Relaxed structures: amorphous Zr50B20Mo15W15

A learned potential made each cell by melting and quenching, and DFT then relaxed it at 0 K.

A cell of the glass, with its volume free (20 B, 15 Mo, 15 W and 50 Zr atoms), relaxed in r2SCAN:
100
Lattice="12.0612 0 0 0 12.0612 0 0 0 12.0612" pbc="T T T"
W 7.882 5.019 0.035
Zr 0.987 4.438 0.052
B 7.682 11.939 0.075
Zr 3.944 2.265 0.167
Zr 10.166 2.69 0.184
Zr 1.486 9.595 0.422
Zr 10.101 10.97 0.597
Zr 3.125 6.794 0.945
W 5.642 0.006 1.093
Mo 2.692 11.889 1.084
W 5.421 4.693 1.224
B 3.085 4.332 1.299
W 10.614 5.619 1.345
B 0.648 6.695 1.516
Zr 6.238 7.53 1.718
W 11.272 8.525 1.823
Mo 7.349 10.291 1.832
B 8.476 6.201 2.01
Zr 8.461 1.124 2.113
Zr 1.523 2.245 2.09
Mo 11.256 0.954 2.474
W 5.88 2.324 2.521
Mo 8.147 4 2.518
W 8.892 8.309 2.714
Mo 10.882 3.344 2.869
Mo 1.834 8.13 3.047
Mo 3.783 0.66 3.06
Zr 4.185 9.833 3.063
Mo 3.837 3.617 3.235
Zr 1.408 5.023 3.209
B 0.037 6.916 3.153
Zr 1.162 10.998 3.522
Zr 9.673 10.95 3.799
Mo 7.229 6.356 3.966
Zr 10.145 5.987 4.079
Zr 6.638 11.95 4.134
Zr 4.134 6.762 4.216
B 7.205 2.336 4.275
W 6.486 8.965 4.263
W 11.443 8.829 4.397
Mo 6.087 4.303 4.683
Zr 9.529 2.126 4.875
Zr 1.744 1.726 5.156
Zr 4.851 1.995 5.287
Mo 11.521 0.136 5.46
Zr 0.917 6.795 5.583
Zr 8.711 8.616 5.616
Mo 2.297 9.171 5.574
B 4.571 8.89 5.65
W 3.793 11.26 5.655
Zr 11.804 3.98 5.872
B 1.529 11.446 6.083
Zr 2.927 4.516 6.276
Zr 8.394 4.805 6.452
Zr 6.147 7.212 6.659
Mo 6.227 10.523 6.674
Zr 7.334 1.824 6.751
W 11.8 9.953 6.758
Zr 10.459 7.071 7.178
Mo 3.462 7.178 7.188
Zr 9.462 11.79 7.204
B 1.434 2.948 7.367
B 9.823 9.543 7.5
Zr 3.639 1.486 7.756
Zr 5.554 4.184 7.76
B 4.473 11.249 7.898
W 2.345 10.565 7.977
Zr 0.653 0.769 8.088
W 7.744 9.438 8.282
Zr 10.615 2.718 8.38
B 9.799 5.122 8.566
Zr 1.295 8.057 8.598
Zr 0.442 5.108 8.667
B 5.024 6.352 8.825
Zr 4.61 8.993 8.906
Zr 7.791 6.468 9.198
Zr 6.319 0.077 9.294
Zr 7.994 3.351 9.425
B 10.432 6.57 9.499
Zr 2.495 3.236 9.651
Zr 10.138 9.016 9.684
B 5.217 2.435 9.82
W 3.077 6.063 9.888
Zr 0.141 10.735 9.948
B 2.484 9.628 10.104
Zr 9.209 0.376 10.214
Zr 3.307 11.956 10.234
B 11.914 3.221 10.389
Mo 5.389 4.491 10.521
W 10.26 4.914 10.774
B 2.826 8.072 10.806
Zr 7.2 9.818 11.033
Zr 5.648 7.092 11.109
Zr 0.23 7.127 11.21
Zr 0.582 1.143 11.502
B 3.476 4.713 11.725
Zr 6.92 2.266 11.837
B 11.248 9.155 11.783
Zr 9.051 7.619 12.01
Zr 4.396 9.643 12.015

A cell of the glass, with its volume free (20 B, 15 Mo, 15 W and 50 Zr atoms), relaxed in r2SCAN:
100
Lattice="12.0842 0 0 0 12.0842 0 0 0 12.0842" pbc="T T T"
Mo 7.924 4.017 0.107
Zr 1.379 9.483 0.15
W 6.605 10.826 0.304
B 8.555 9.747 0.391
Mo 10.735 4.953 0.95
Zr 0.958 0.526 1.218
W 6.172 1.307 1.233
Zr 4.658 8.411 1.268
Zr 3.999 11.498 1.314
W 0.803 3.551 1.353
Zr 8.168 6.465 1.548
B 8.125 2.29 1.587
Zr 8.777 11.896 1.888
Zr 0.744 6.564 2.029
Zr 10.512 2.216 2.182
Zr 3.42 2.423 2.309
Zr 6.218 3.872 2.285
Zr 3.784 5.661 2.317
Zr 11.076 9.511 2.383
B 6.371 11.573 2.575
Zr 7.664 9.215 2.702
W 8.882 4.302 3.207
W 4.962 9.933 3.394
W 11.652 12.022 3.628
B 4.25 7.597 3.705
Zr 2.222 8.96 3.75
Mo 11.403 4.488 3.789
B 0.054 8.021 3.755
Mo 5.111 0.846 3.895
Zr 7.688 1.722 3.932
W 0.84 2.113 3.887
B 2.489 6.689 3.883
Zr 2.481 11.856 3.889
Zr 9.995 7.143 3.997
Mo 2.019 4.439 4.103
Zr 6.453 6.382 4.13
B 7.121 4.023 4.67
Mo 4.763 4.022 4.808
Zr 9.633 11.131 4.88
Zr 6.896 11.115 5.121
Zr 10.322 2.235 5.394
Mo 5.315 8.61 5.534
Zr 0.656 6.528 5.557
Zr 11.862 9.502 5.574
W 3.678 6.58 5.696
Zr 3.342 1.964 5.916
Mo 4.071 10.787 5.908
Zr 8.876 5.101 5.987
W 6.411 2.429 6.245
B 2.883 4.51 6.226
B 6.55 4.716 6.153
B 5.396 0.453 6.419
Mo 0.823 3.505 6.369
Zr 0.655 0.402 6.463
B 10.46 7.285 6.495
Zr 8.565 8.834 6.661
W 2.341 8.742 6.86
Mo 6.636 6.756 7.188
Zr 8.223 0.513 7.642
Zr 4.793 4.409 7.83
Mo 10.675 11.128 7.76
Zr 11.046 5.231 7.937
B 0.687 10.244 7.949
Mo 11.94 8.049 7.96
Zr 5.919 10.201 8.008
Zr 2.903 11.435 8.16
B 0.631 3.759 8.415
Zr 2.071 5.806 8.445
Zr 10.849 2.146 8.471
Zr 7.882 3.564 8.603
Zr 4.531 7.665 8.673
Zr 5.388 1.138 8.768
Zr 2.416 2.422 9.04
B 7.055 8.214 8.983
Zr 9.295 7.267 9.09
Mo 1.93 9 9.488
Mo 6.684 5.909 9.59
B 10.266 0.021 9.725
Mo 11.281 9.636 9.837
Zr 8.448 10.263 9.925
B 4.269 5.624 9.974
Zr 0.816 12.034 10.077
B 6.434 11.585 10.224
W 0.204 3.957 10.478
W 9.727 4.816 10.597
Zr 4.232 10.398 10.69
Zr 0.29 6.752 10.767
Zr 7.94 1.262 10.992
Zr 5.394 3.206 10.979
B 8.18 6.318 11.24
W 3.073 7.337 11.165
B 5.507 0.54 11.267
W 7.171 8.284 11.336
Zr 10.775 2.026 11.397
B 1.289 2.253 11.436
W 3.276 1.322 11.481
Zr 2.733 4.457 11.547
Zr 5.615 6.043 12.001
Zr 10.072 7.936 11.973
Zr 10.686 11.134 11.963

A cell of the glass, with its volume free (20 B, 15 Mo, 15 W and 50 Zr atoms), relaxed in r2SCAN:
100
Lattice="12.0684 0 0 0 12.0684 0 0 0 12.0684" pbc="T T T"
Zr 1.938 10.335 0.02
Zr 3.524 3.091 0.072
B 9.708 10.661 0.218
B 11.177 1.825 0.515
W 8.406 5.217 0.638
Zr 5.442 5.177 0.75
Mo 8.913 8.281 0.733
W 7.492 10.602 0.721
Mo 9.113 0.701 0.792
W 10.647 3.914 1.159
Mo 3.022 0.501 1.421
Zr 4.686 10.136 1.41
Zr 1.071 5.407 1.509
Zr 3.074 7.687 1.49
Zr 11.862 11.787 1.47
Mo 0.283 8.457 1.637
W 5.934 0.425 1.854
W 0.965 2.501 1.894
Zr 7.458 2.829 1.965
Mo 3.492 4.989 2.628
W 7.851 6.869 2.626
W 10.276 1.878 2.79
Zr 9.895 9.791 2.77
W 5.258 7.172 2.884
Zr 3.969 2.342 3.045
Zr 10.701 6.614 2.967
Mo 2.124 10.385 3.006
B 1.557 0.51 3.062
W 6.951 9.381 3.07
B 11.435 4.053 3.23
B 0.227 1.392 3.601
W 9.141 4.345 3.571
B 0.311 9.394 3.737
Zr 8.257 0.138 3.815
B 6.181 1.671 3.827
Mo 1.532 7.42 3.988
Zr 6.077 4.653 4.069
W 3.945 8.818 4.284
Zr 1.526 4.258 4.414
B 8.793 8.105 4.378
W 11.835 11.461 4.359
Zr 4.864 11.697 4.508
B 8.835 6.366 4.669
B 5.854 9.598 4.991
Zr 7.767 2.66 5.423
Zr 6.619 7.319 5.416
Zr 1.836 1.117 5.494
Zr 10.858 2.034 5.473
Zr 10.932 8.784 5.555
Zr 10.825 5.096 5.658
B 8.131 5.18 5.692
Zr 3.803 6.172 5.729
B 10.088 11.278 5.776
Zr 1.897 9.768 5.905
Zr 4.656 2.495 6.047
Zr 7.931 9.981 5.963
Mo 0.797 6.687 6.462
Mo 11.947 11.584 7.088
W 6.238 4.87 7.152
Zr 4.948 9.448 7.167
Zr 9.057 7.105 7.259
Mo 3.573 0.02 7.437
Zr 1.8 4.12 7.449
B 4.154 4.434 7.391
Zr 8.984 0.83 7.5
B 6.73 2.723 7.816
Zr 8.853 4.009 7.899
W 2.645 7.751 7.896
Zr 6.18 0.226 8.016
Mo 9.87 10.351 7.969
W 1.749 1.206 8.436
Zr 11.49 2.288 8.457
B 7.512 10.079 8.455
B 1.335 6.218 8.748
Zr 6.516 7.525 8.745
Zr 11.78 8.414 8.673
Zr 11.093 5.405 8.834
Zr 1.973 10.357 9.037
B 4.388 10.75 9.004
Zr 4.374 2.638 9.059
B 7.47 2.108 9.258
Zr 3.878 5.751 9.394
Zr 6.695 4.368 10.035
Zr 8.281 11.899 10.235
Mo 8.521 6.204 10.317
Zr 9.016 8.965 10.271
Mo 6.162 10.162 10.255
Zr 11.174 11.721 10.302
Mo 4.016 8.856 10.37
Zr 1.101 4.312 10.58
Zr 3.998 0.044 10.813
Zr 9.5 2.843 10.78
Zr 1.636 7.373 10.899
Zr 1.179 1.453 11.222
Zr 6.411 1.678 11.467
B 4.037 6.894 11.492
Mo 11.473 9.374 11.615
Zr 10.86 6.436 11.75
B 3.022 5.605 11.983
Zr 6.311 7.797 12.012

A cell of the glass, with its volume free (20 B, 15 Mo, 15 W and 50 Zr atoms), relaxed in r2SCAN:
100
Lattice="12.0854 0 0 0 12.0854 0 0 0 12.0854" pbc="T T T"
Zr 7.477 11.2 0.119
W 2.341 0.438 0.245
Zr 0.946 4.864 0.246
B 4.46 5.617 0.217
B 0.349 12.003 0.636
Zr 0.596 9.643 0.67
Zr 11.564 2.125 0.803
W 9.608 8.964 0.847
B 10.614 4.649 0.985
W 10.442 11.508 1.068
Mo 4.851 0.725 1.197
B 9.026 1.127 1.165
B 3.576 4.823 1.402
Zr 2.513 7.008 1.434
Mo 8.888 3.305 1.547
Zr 3.25 10.173 1.777
Zr 5.67 6.892 1.983
Zr 11.509 6.967 1.953
B 7.859 8.382 2.126
W 6.008 9.953 2.113
Zr 2.476 2.833 2.274
Zr 5.63 3.662 2.271
Zr 8.594 5.954 2.478
B 3.104 0.522 2.617
B 11.069 9.662 2.606
Zr 6.997 0.835 2.833
Zr 0.674 11.896 3.033
Zr 11.452 3.9 3.146
W 10.031 1.38 3.249
B 4.443 1.613 3.33
Zr 8.737 10.553 3.304
Mo 3.272 5.491 3.571
Zr 1.071 8.78 3.746
Mo 9.938 8.084 3.905
W 4.585 11.482 3.884
Mo 8.255 3.359 4.05
W 7.192 8.133 4.176
Zr 4.323 8.282 4.231
B 10.363 5.991 4.445
W 4 3.501 4.811
Zr 6.106 5.431 4.845
Zr 0.797 6.033 4.871
Zr 2.582 1.165 5.052
W 11.589 1.355 5.248
Zr 11.068 10.446 5.334
Mo 6.464 10.562 5.296
W 5.745 1.73 5.388
Mo 1.51 3.556 5.495
Mo 2.688 10.469 5.535
Zr 8.643 0.644 5.608
Zr 10.436 3.927 5.844
W 8.505 6.328 5.872
B 0.947 11.781 5.978
W 8.653 9.268 6.149
B 4.488 0.02 6.241
W 2.586 8.064 6.297
Mo 7.649 3.429 6.52
B 5.392 3.816 6.634
Zr 3.611 5.573 6.815
Zr 10.962 7.252 6.806
Zr 6.014 7.939 6.839
Mo 4.403 10.13 7.487
B 10.436 9.368 7.578
B 7.064 10.035 7.552
Zr 0.352 1.358 7.717
Zr 6.435 0.308 7.841
Zr 3.559 2.485 7.77
Zr 0.82 9.97 7.831
Zr 0.67 4.44 7.88
Zr 9.47 1.926 8.028
W 6.258 5.598 8.027
Mo 2.664 12.033 7.967
W 1.361 7.221 8.32
Zr 9.072 4.983 8.493
Zr 8.423 7.796 8.788
Mo 3.879 7.892 8.845
Zr 9.165 10.886 8.76
Zr 6.398 3.115 9.019
B 6.02 7.316 9.553
Mo 11.669 6.01 9.694
Zr 6.185 9.787 9.726
Zr 3.213 5.554 10.034
B 2.352 0.433 10.09
Zr 11.162 8.82 10.069
Zr 1.533 2.654 10.349
Zr 4.775 0.504 10.359
Zr 2.823 10.176 10.418
Zr 11.972 11.981 10.43
Zr 10.637 3.578 10.61
B 8.723 9.397 10.733
Zr 9.074 1.034 10.765
Mo 1.525 7.629 10.961
Zr 6.644 5.477 11.155
B 9.828 10.658 11.205
Zr 9.749 6.424 11.539
Zr 4.649 8.108 11.612
Zr 4.147 3.243 11.676
Zr 6.905 2.337 11.987
Mo 7.346 8.05 11.99
B 5.01 10.659 12.075

A cell of the glass, with its volume free (20 B, 15 Mo, 15 W and 50 Zr atoms), relaxed in r2SCAN:
100
Lattice="12.0966 0 0 0 12.0966 0 0 0 12.0966" pbc="T T T"
W 9.485 4.308 0.175
Mo 8.583 6.724 0.294
Zr 1.698 9.618 0.264
Zr 11.677 6.545 0.445
Mo 2.365 2.143 0.552
Zr 6.252 11.566 0.585
B 9.976 2.251 1.022
Zr 10.701 9.313 1.098
Zr 6.724 4.485 1.243
Zr 4.357 9 1.389
B 4.338 3.536 1.491
Mo 11.714 3.814 1.53
Zr 3.347 11.905 1.628
W 4.235 5.914 1.675
W 0.207 11.948 1.653
Zr 9.331 12.05 1.666
Mo 1.812 7.031 2.089
Mo 6.059 1.49 2.241
B 11.121 1.756 2.256
B 3.779 2.134 2.411
W 9.54 5.811 2.611
Zr 6.726 7.533 2.724
Zr 2.278 4.29 2.803
Zr 8.8 2.829 2.946
B 12.024 5.574 2.953
B 11.044 10.589 3.061
Mo 5.963 10.486 3.289
Zr 1.44 1.656 3.439
Zr 8.689 9.778 3.513
Zr 1.463 10.266 3.514
B 3.883 10.351 3.528
Zr 11.633 7.891 3.575
Zr 5.294 3.548 3.882
Zr 3.549 7.617 4.041
Mo 11.587 3.538 4.107
Mo 7.335 5.294 4.189
Zr 10.793 0.56 4.377
B 11.043 5.804 4.41
Zr 7.219 0.557 4.609
Zr 4.133 0.609 4.712
B 7.59 3.3 5.107
Zr 1.319 5.702 5.203
W 9.594 4.356 5.259
Zr 8.932 7.242 5.309
Zr 10.888 9.894 5.489
Mo 4.3 9.797 5.63
Mo 6.856 9.28 5.758
Zr 5.48 6.297 6.129
Zr 1.223 11.776 6.176
Zr 3.158 3.572 6.429
Zr 9.199 2.025 6.511
Zr 1.146 8.676 6.459
B 3.436 8.126 6.695
B 3.512 11.384 6.696
Zr 0.093 2.61 6.843
Zr 6.01 2.643 6.802
B 11.074 0.223 6.897
Zr 8.768 11.226 6.861
Zr 11.351 5.977 7.118
B 7.431 7.791 7.335
B 1.335 4.612 7.572
Zr 8.32 5.163 7.553
W 3.138 1.033 7.806
Zr 5.56 11.372 7.924
W 9.62 8.065 8.008
W 5.248 8.233 7.976
Zr 2.822 6.42 8.225
B 10.213 0.701 8.298
W 2.866 9.899 8.254
Mo 10.99 10.305 8.319
Mo 5.325 5.026 8.437
W 7.663 9.696 8.829
Zr 7.633 1.196 8.925
Zr 0.483 0.273 9.061
Mo 4.96 2.237 9.25
Zr 10.213 3.109 9.397
Zr 2.192 3.002 9.452
Zr 0.377 8.209 9.615
Mo 0.54 5.201 9.656
Zr 7.339 7.099 9.742
B 4.834 6.811 9.848
W 10.135 5.958 9.973
Zr 7.36 4.191 10.185
B 6.813 11.159 10.245
B 5.826 0.422 10.443
Zr 4.963 9.356 10.427
Mo 9.94 8.561 10.497
Zr 9.46 11.616 10.454
Zr 3.296 11.998 10.462
Zr 4.331 4.569 11.166
W 11.84 10.796 11.177
B 11.436 4.406 11.309
Zr 2.788 7.082 11.351
Zr 11.694 1.763 11.632
B 1.441 0.066 11.936
Zr 7.902 1.901 11.899
W 4.921 1.921 11.982
W 1.573 4.486 12.008
W 5.762 6.941 12.032
Zr 7.673 9.283 12.011

A cell of the glass, with its volume free (20 B, 15 Mo, 15 W and 50 Zr atoms), relaxed in r2SCAN:
100
Lattice="12.0569 0 0 0 12.0569 0 0 0 12.0569" pbc="T T T"
Mo 10.99 2.365 0.004
Zr 2.99 10.079 0.03
B 1.12 2.107 0.054
Zr 3.624 6.715 0.066
W 1.038 7.948 0.228
Mo 5.236 4.329 0.41
Mo 10.936 9.839 0.393
Zr 1.981 4.211 0.573
Mo 5.872 11.164 0.737
Zr 6.305 1.93 1.199
Zr 7.259 6.45 1.546
B 8.952 2.258 1.619
Zr 10.425 0.17 1.913
W 8.43 9.341 1.919
B 0.102 8.542 2.114
Mo 4.143 3.129 2.348
Zr 10.855 3.814 2.4
Zr 0.925 10.789 2.387
Zr 1.223 1.717 2.457
Zr 10.159 7.16 2.53
Zr 0.921 6.24 2.63
Zr 2.599 8.461 2.596
B 10.816 9.556 2.56
Zr 3.951 12.012 2.622
Zr 7.547 11.843 2.746
Zr 5.464 9.055 2.837
Zr 4.411 5.908 2.899
Zr 7.328 3.91 3.095
B 3.383 2.039 4
Mo 7.675 7.644 4.02
Zr 9.364 1.798 4.22
B 7.276 9.88 4.221
Zr 5.761 1.555 4.286
Zr 2.198 4.096 4.259
W 0.126 8.582 4.393
B 5.762 10.965 4.411
Zr 9.782 10.396 4.521
Zr 9.142 5.095 4.862
Mo 0.198 12.034 4.95
Mo 11.989 2.436 5.047
Zr 2.881 10.408 5.037
Zr 6.167 5.627 5.411
Zr 11.91 5.49 5.53
Zr 2.496 7.335 5.524
B 8.081 9.02 5.615
W 2.319 1.395 5.694
W 10.061 7.734 5.733
Zr 5.641 8.9 5.946
W 7.442 11.464 5.885
Zr 7.365 2.579 6.361
Zr 4.291 3.354 6.41
Zr 4.843 0.124 6.643
Zr 9.828 0.457 6.939
B 0.277 7.467 6.858
Zr 0.259 9.969 6.867
B 9.754 5.822 7.137
Mo 7.777 7.074 7.103
B 8.338 4.746 7.18
B 2.401 11.667 7.17
Mo 1.722 3.795 7.282
Zr 10.457 3.379 7.364
B 1.478 6.218 7.374
Zr 0.428 0.951 7.824
Zr 4.063 6.406 7.763
Mo 3.627 9.806 7.768
Zr 8.435 9.794 7.832
B 6.038 10.463 7.83
W 6.267 4.658 8.145
B 5.581 2.416 8.247
W 11.744 5.519 8.459
W 3.306 1.391 8.576
Zr 10.36 7.842 8.57
Zr 7.252 0.482 8.772
Mo 6.237 8.5 8.971
W 8.167 3.101 9.082
Zr 1.241 8.18 9.123
W 8.978 5.508 9.291
W 2.034 11.154 9.474
Zr 11.006 10.687 9.61
Mo 10.22 1.405 9.735
Zr 3.779 3.975 9.662
Mo 1.964 5.751 9.797
Mo 3.923 8.299 9.844
Zr 0.842 3.01 9.868
B 10.444 3.831 9.938
Zr 4.956 11.119 9.996
W 5.982 2.566 10.471
Zr 6.304 5.887 10.512
B 11.515 8.537 10.755
B 0.731 9.826 11.021
B 6.402 0.516 11.18
Zr 11.449 5.791 11.257
Zr 8.996 7.808 11.344
Zr 8.248 10.745 11.279
B 10.351 -0.001 11.572
W 8.434 1.359 11.625
W 0.521 0.072 11.654
Zr 3.373 1.365 11.709
Zr 8.608 4.139 11.959
Zr 6.011 8.67 11.955
